Relaxed structures from a DFT study of self-trapped holes (a peroxide at charge +2) in amorphous Ga-Zn oxide (Ga:Zn = 1:2)

They can include metastable forms and reference structures, such as a clean host or a free molecule. Learned potentials proposed many of the starting structures, and made any amorphous part.

A periodic cell (Ga24O84Zn48, charge +2), relaxed in r2SCAN:
156
Lattice="12.5407 0 0 0 12.5407 0 0 0 12.5407" pbc="T T T"
O 11.913 0.488 0.128
Zn 11.188 7.258 0.079
O 7.047 11.404 0.061
Ga 7.296 7.659 0.195
Zn 2.168 11.053 0.168
O 0.407 10.223 0.405
O 8.964 0.988 0.546
Zn 1.014 3.922 0.649
Ga 5.616 10.412 0.586
O 4.626 1.525 0.923
O 9.598 6.444 0.914
O 1.919 5.613 1.044
Ga 11.683 11.421 1.038
Ga 10.222 4.707 1.079
O 10.034 10.657 1.064
Zn 2.747 1.104 1.183
Zn 7.091 4.721 1.173
Zn 8.455 11.772 1.335
Ga 3.201 6.916 1.364
Zn 12.162 1.603 1.722
O 11.922 4.51 1.704
O 12.11 7.411 1.79
Zn 0.743 8.89 1.751
O 1.426 2.408 1.934
Ga 8.924 1.993 2.046
O 7.378 7.896 2.041
O 8.884 3.885 2.124
O 2.589 8.422 2.14
O 2.482 11.91 2.165
O 4.745 6.648 2.333
O 5.313 9.999 2.343
Zn 5.362 2.111 2.586
O 12.248 12.202 2.648
Ga 0.157 5.914 2.673
Zn 9.178 7.366 2.74
O 10.562 1.678 2.849
O 4.058 3.593 2.79
Ga 5.717 8.24 2.83
O 7.295 1.754 2.928
O 6.585 4.744 3.034
Zn 4.132 11.319 3.112
Ga 2.273 3.397 3.278
O 7.976 11.447 3.252
Ga 4.844 5.126 3.445
O 0.59 9.712 3.537
O 1.485 5.009 3.635
Ga 1.276 11.457 3.566
O 5.087 0.388 3.815
Ga 8.186 4.484 3.87
O 9.831 8.811 3.868
Ga 6.97 0.26 3.968
Zn 2.42 8.895 4.007
Ga 11.22 0.406 4.09
O 9.213 5.942 4.104
Zn 11.711 8.62 4.287
O 12.148 6.668 4.427
Ga 9.006 10.35 4.362
O 2.907 10.737 4.531
O 5.274 8.287 4.603
O 2.436 2.481 4.868
O 10.335 11.506 4.971
O 0.456 12.366 5.036
O 4.143 5.396 5.08
Zn 4.062 1.216 5.272
Zn 1.266 5.972 5.314
O 8.164 3.489 5.41
Zn 10.585 6.006 5.418
O 2.175 7.731 5.54
O 10.92 1.488 5.569
O 7.36 0.701 5.711
Zn 4.151 7.181 5.718
Zn 1.185 1.377 5.9
O 5.056 2.748 5.895
Zn 6.067 9.342 5.947
O 7.96 10.109 5.912
Zn 10.014 3.075 6.015
Zn 3.421 3.861 6.006
Ga 6.814 2.461 6.189
O 12.215 9.213 6.194
Zn 12.076 11.108 6.225
O 11.254 4.525 6.422
Zn 3.345 11.103 6.386
Zn 9.823 0.235 6.475
O 2.906 0.476 6.669
O 5.309 10.936 6.8
O 1.752 4.83 6.87
Ga 1.351 8.611 6.959
Zn 7.109 11.713 6.985
O 9.795 7.123 7.129
Zn 8.419 8.629 7.183
O 6.624 8.115 7.41
O 0.577 2.213 7.511
Ga 0.139 3.972 7.463
O 2.13 10.126 7.539
O 3.878 7.17 7.613
Zn 11.252 8.421 7.675
O 11.212 11.85 7.818
O 9.716 2.714 7.931
O 8.652 12.463 7.991
O 6.808 2.254 8.053
Zn 2.736 5.88 8.247
O 0.398 7.579 8.194
Ga 2.65 0.874 8.468
Zn 12.027 0.951 8.531
O 9.608 6.525 8.508
O 9.723 9.402 8.499
Zn 9.934 4.524 8.626
Ga 5.354 7.602 8.603
Ga 8.451 1.705 8.702
Zn 5.128 10.833 8.767
O 3.385 2.493 8.941
Ga 9.809 11.225 8.914
Zn 5.234 2.128 9.071
O 11.892 4.532 9.116
O 1.168 0.14 9.297
Zn 1.999 10.859 9.336
O 3.724 12.039 9.262
Zn 0.221 6.213 9.55
O 6.883 11.137 9.586
O 5.674 6.195 9.715
O 4.968 9.069 9.658
O 2.108 5.36 9.904
Zn 9.643 7.973 9.939
O 8.586 4.322 10.067
O 11.42 1.555 10.245
Zn 7.285 5.553 10.291
O 8.414 1.47 10.507
Zn 2.652 3.53 10.455
Zn 6.748 9.534 10.609
Zn 11.723 3.391 10.743
O 9.745 11.477 10.689
O 5.529 1.217 10.789
O 1.977 9.644 10.792
Zn 7.17 12.495 10.973
Zn 0.665 1.002 11.158
O 10.933 8.674 11.217
Zn 0.299 8.933 11.189
Zn 3.8 8.96 11.238
Zn 4.027 12.51 11.151
O 8.278 8.437 11.291
O 0.157 6.873 11.363
Zn 10.226 0.657 11.541
O 1.008 3.106 11.472
Ga 8.561 3.063 11.454
O 4.319 3.917 11.468
Zn 4.843 5.783 11.454
Zn 1.899 6.18 11.669
Zn 9.616 9.955 11.873
O 2.303 0.371 11.977
Ga 5.335 2.53 12.112
O 10.227 3.582 12.136
O 3.578 7.151 12.067
O 4.081 10.805 12.195
O 6.76 5.958 12.272
O 5.872 8.776 12.293
O 7.038 3.197 12.501

A periodic cell (Ga24O84Zn48, charge +2), relaxed in HSE06:
156
Lattice="12.5407 0 0 0 12.5407 0 0 0 12.5407" pbc="T T T"
O 11.921 0.471 0.132
Zn 11.204 7.248 0.089
O 7.03 11.424 0.081
Ga 7.287 7.672 0.194
Zn 2.163 11.056 0.153
O 0.409 10.21 0.421
O 8.969 1.003 0.547
Ga 5.612 10.417 0.591
Zn 1.022 3.924 0.662
O 4.618 1.555 0.92
O 9.615 6.433 0.929
O 2.001 5.565 0.991
Ga 11.688 11.41 1.044
Ga 10.219 4.697 1.084
O 10.035 10.669 1.055
Zn 2.745 1.101 1.183
Zn 7.101 4.724 1.166
Zn 8.455 11.779 1.332
Ga 3.209 6.906 1.352
Zn 12.166 1.582 1.726
O 11.916 4.511 1.712
O 12.142 7.39 1.791
Zn 0.759 8.879 1.766
O 1.424 2.407 1.941
Ga 8.929 1.995 2.05
O 7.366 7.9 2.038
O 8.888 3.883 2.135
O 2.594 8.393 2.153
O 2.475 11.912 2.17
O 4.748 6.651 2.329
O 5.303 9.998 2.341
Zn 5.362 2.11 2.583
Ga 0.098 5.902 2.719
O 12.241 12.19 2.654
O 10.563 1.663 2.845
O 4.053 3.594 2.804
Zn 9.154 7.365 2.752
Ga 5.707 8.244 2.83
O 7.3 1.753 2.923
O 6.58 4.741 3.025
Zn 4.127 11.326 3.116
Ga 2.268 3.407 3.273
O 7.979 11.46 3.26
Ga 4.843 5.13 3.432
O 0.592 9.71 3.542
O 1.471 5.017 3.618
Ga 1.273 11.454 3.566
O 5.089 0.394 3.814
Ga 8.17 4.484 3.871
O 9.827 8.821 3.861
Ga 6.969 0.271 3.965
Zn 2.421 8.897 4.011
Ga 11.215 0.4 4.091
O 9.185 5.943 4.118
Zn 11.705 8.626 4.291
O 12.12 6.662 4.446
Ga 9.005 10.356 4.36
O 2.902 10.739 4.531
O 5.274 8.289 4.601
O 2.433 2.491 4.86
O 10.335 11.502 4.971
O 0.455 12.369 5.029
O 4.136 5.398 5.061
Zn 4.064 1.233 5.271
Zn 1.269 5.976 5.304
O 8.152 3.489 5.406
Zn 10.555 6.002 5.437
O 2.17 7.732 5.547
O 10.901 1.483 5.554
O 7.34 0.71 5.707
Zn 4.155 7.172 5.715
Zn 1.193 1.379 5.896
O 5.057 2.755 5.906
O 7.963 10.105 5.906
Zn 10.005 3.068 6.019
Zn 3.422 3.865 5.988
Zn 6.078 9.331 5.951
Ga 6.811 2.468 6.197
O 12.212 9.218 6.197
Zn 12.072 11.114 6.222
O 11.238 4.521 6.424
Zn 3.345 11.103 6.386
Zn 9.833 0.229 6.482
O 2.911 0.479 6.667
O 5.311 10.925 6.802
O 1.734 4.831 6.862
Ga 1.343 8.614 6.957
Zn 7.108 11.715 6.961
O 9.795 7.12 7.161
Zn 8.42 8.632 7.187
O 6.631 8.104 7.41
O 0.556 2.219 7.492
Ga 0.124 3.973 7.458
O 2.127 10.122 7.533
O 3.894 7.151 7.608
Zn 11.255 8.424 7.677
O 11.209 11.856 7.82
O 9.701 2.705 7.929
O 8.648 12.46 7.988
O 6.806 2.256 8.056
Zn 2.729 5.875 8.226
O 0.401 7.589 8.199
Ga 2.665 0.867 8.466
Zn 12.039 0.954 8.54
O 9.62 6.539 8.504
O 9.726 9.408 8.499
Zn 9.928 4.516 8.63
Ga 5.363 7.585 8.598
Ga 8.442 1.7 8.703
Zn 5.135 10.819 8.767
O 3.383 2.484 8.942
Ga 9.807 11.23 8.91
Zn 5.236 2.148 9.087
O 11.889 4.534 9.112
O 1.18 0.151 9.293
Zn 2 10.864 9.325
O 3.729 12.033 9.257
Zn 0.229 6.21 9.554
O 6.875 11.138 9.601
O 5.69 6.181 9.702
O 4.977 9.05 9.65
O 2.113 5.366 9.891
Zn 9.639 7.99 9.944
O 8.583 4.304 10.069
O 11.426 1.555 10.251
Zn 7.29 5.54 10.317
O 8.414 1.464 10.504
Zn 2.655 3.537 10.452
Zn 6.742 9.531 10.611
Zn 11.731 3.389 10.744
O 9.76 11.47 10.681
O 5.524 1.224 10.795
O 1.971 9.67 10.796
Zn 7.159 12.497 10.982
Zn 4.025 12.509 11.147
Zn 0.669 1.009 11.162
O 10.934 8.659 11.226
Zn 0.304 8.93 11.201
Zn 3.797 8.974 11.226
O 8.274 8.439 11.296
O 4.339 3.92 11.44
Zn 4.843 5.794 11.436
O 0.177 6.883 11.364
Zn 10.235 0.646 11.542
Ga 8.567 3.049 11.454
O 1.01 3.112 11.476
Zn 1.92 6.183 11.656
Zn 9.632 9.954 11.869
O 2.305 0.37 11.978
Ga 5.337 2.54 12.109
O 10.223 3.589 12.136
O 3.592 7.17 12.06
O 4.084 10.807 12.196
O 6.766 5.972 12.274
O 5.878 8.792 12.296
O 7.04 3.206 12.49

A periodic cell (Ga24O84Zn48, charge +1, net moment 1 μB), relaxed in HSE06:
156
Lattice="12.5407 0 0 0 12.5407 0 0 0 12.5407" pbc="T T T"
O 7.009 11.503 0.032
O 11.824 0.607 0.072
Zn 11.163 7.217 0.12
Ga 7.269 7.724 0.217
Zn 2.175 11.117 0.16
O 0.385 10.317 0.398
O 6.81 3.061 0.452
O 8.889 1.23 0.648
Zn 0.986 3.94 0.566
Ga 5.609 10.466 0.568
O 1.903 5.661 0.912
O 9.601 6.429 0.927
O 4.529 1.48 0.964
Ga 10.154 4.668 1.009
O 9.995 10.855 1.012
Ga 11.666 11.544 1.006
Zn 2.67 1.11 1.189
Zn 7.061 4.797 1.262
Ga 3.219 6.929 1.321
Zn 8.387 11.914 1.315
O 11.887 4.527 1.599
Zn 12.107 1.658 1.733
O 12.227 7.403 1.692
Zn 0.756 8.948 1.724
O 1.4 2.465 1.893
O 7.355 7.951 2.057
O 2.602 8.443 2.08
O 8.898 3.924 2.211
O 2.448 11.915 2.152
Ga 8.916 2.056 2.272
O 4.727 6.684 2.345
O 5.291 10.033 2.315
Zn 5.467 2.102 2.51
Ga 0.171 5.893 2.596
O 12.228 12.274 2.629
Zn 9.154 7.333 2.723
O 4.124 3.603 2.751
Ga 5.708 8.287 2.858
O 10.582 1.718 2.966
O 7.311 1.734 3.117
O 6.608 4.856 3.138
Zn 4.11 11.35 3.099
Ga 2.336 3.4 3.222
O 7.986 11.452 3.243
Ga 4.844 5.15 3.441
O 1.559 5.024 3.5
O 10.006 8.86 3.514
O 0.615 9.742 3.502
Ga 1.236 11.494 3.547
O 5.104 0.356 3.837
Ga 8.185 4.527 3.973
Zn 2.455 8.934 3.954
Ga 6.954 0.181 4.065
O 9.198 5.986 4.128
Ga 11.202 0.431 4.191
Zn 11.763 8.581 4.228
Ga 9.057 10.23 4.218
O 12.233 6.649 4.319
O 2.877 10.787 4.518
O 5.293 8.367 4.626
O 2.498 2.493 4.815
O 10.324 11.439 4.896
O 4.093 5.424 5.043
O 0.407 12.413 5.014
Zn 1.378 5.972 5.202
Zn 4.12 1.268 5.25
Zn 10.685 5.961 5.333
O 8.169 3.448 5.448
O 2.245 7.764 5.492
O 10.661 1.344 5.738
Zn 4.225 7.206 5.717
O 8.162 9.647 5.698
O 7.351 0.595 5.815
Zn 1.289 1.357 5.868
O 5.112 2.764 5.937
Zn 3.477 3.88 6.023
Zn 6.274 9.316 6.001
O 11.437 4.347 6.096
O 12.246 9.16 6.144
Ga 6.859 2.397 6.247
Zn 10.008 3.045 6.216
Zn 11.931 11.065 6.158
Zn 9.35 0.094 6.275
Zn 3.422 11.116 6.345
O 2.977 0.492 6.659
O 1.792 4.835 6.802
O 5.36 10.864 6.845
Ga 1.393 8.678 6.872
O 10.018 6.799 6.997
Zn 8.624 8.205 6.999
Ga 0.172 3.958 7.338
O 0.598 2.198 7.43
O 6.771 8.062 7.472
Zn 11.325 8.126 7.548
O 2.267 10.097 7.545
O 4.025 7.064 7.601
Zn 6.962 11.733 7.574
O 11.517 11.613 7.921
O 8.771 12.009 7.926
O 6.817 2.098 8.091
O 9.478 3.347 8.086
Zn 2.561 6.08 8.139
O 0.622 7.477 8.078
Zn 9.982 5.228 8.288
Zn 12.084 0.851 8.403
Ga 2.733 0.913 8.456
O 9.874 9.128 8.489
Ga 5.505 7.429 8.604
Zn 4.87 10.601 8.748
Ga 10.016 10.981 8.78
O 3.409 2.549 8.946
O 11.895 4.628 8.924
Ga 8.284 2.534 9.14
Zn 5.282 2.322 9.189
O 1.239 0.23 9.29
Zn 1.936 10.93 9.287
O 3.731 12.047 9.261
Zn 0.21 6.219 9.512
O 6.646 11.166 9.56
O 5.909 6.09 9.733
O 4.996 8.906 9.655
O 2.092 5.481 9.874
O 9.339 6.122 9.856
Zn 9.582 7.945 10.025
O 11.463 1.613 10.064
Zn 2.596 3.617 10.397
O 7.539 3.603 10.444
Zn 7.636 5.517 10.414
O 8.536 1.277 10.547
Zn 11.51 3.464 10.543
Zn 6.72 9.531 10.565
O 10.052 11.284 10.577
O 1.99 9.697 10.755
O 5.484 1.3 10.858
Zn 7.06 12.529 10.863
Zn 3.993 0.014 11.139
Zn 0.655 1.149 11.096
Zn 10.315 0.565 11.226
Zn 3.816 8.964 11.235
Zn 0.305 9.112 11.232
O 0.883 3.23 11.347
O 0.124 6.997 11.291
O 11.006 8.647 11.303
Zn 4.975 5.76 11.377
O 8.29 8.632 11.421
O 4.219 3.958 11.515
Zn 1.947 6.269 11.6
Ga 8.338 2.642 11.918
Zn 9.59 10.015 11.91
O 2.25 0.426 11.957
O 10 3.632 12.026
O 3.643 7.143 12.035
Ga 5.205 2.581 12.203
O 4.07 10.835 12.171
O 6.823 5.996 12.339
O 5.853 8.83 12.287
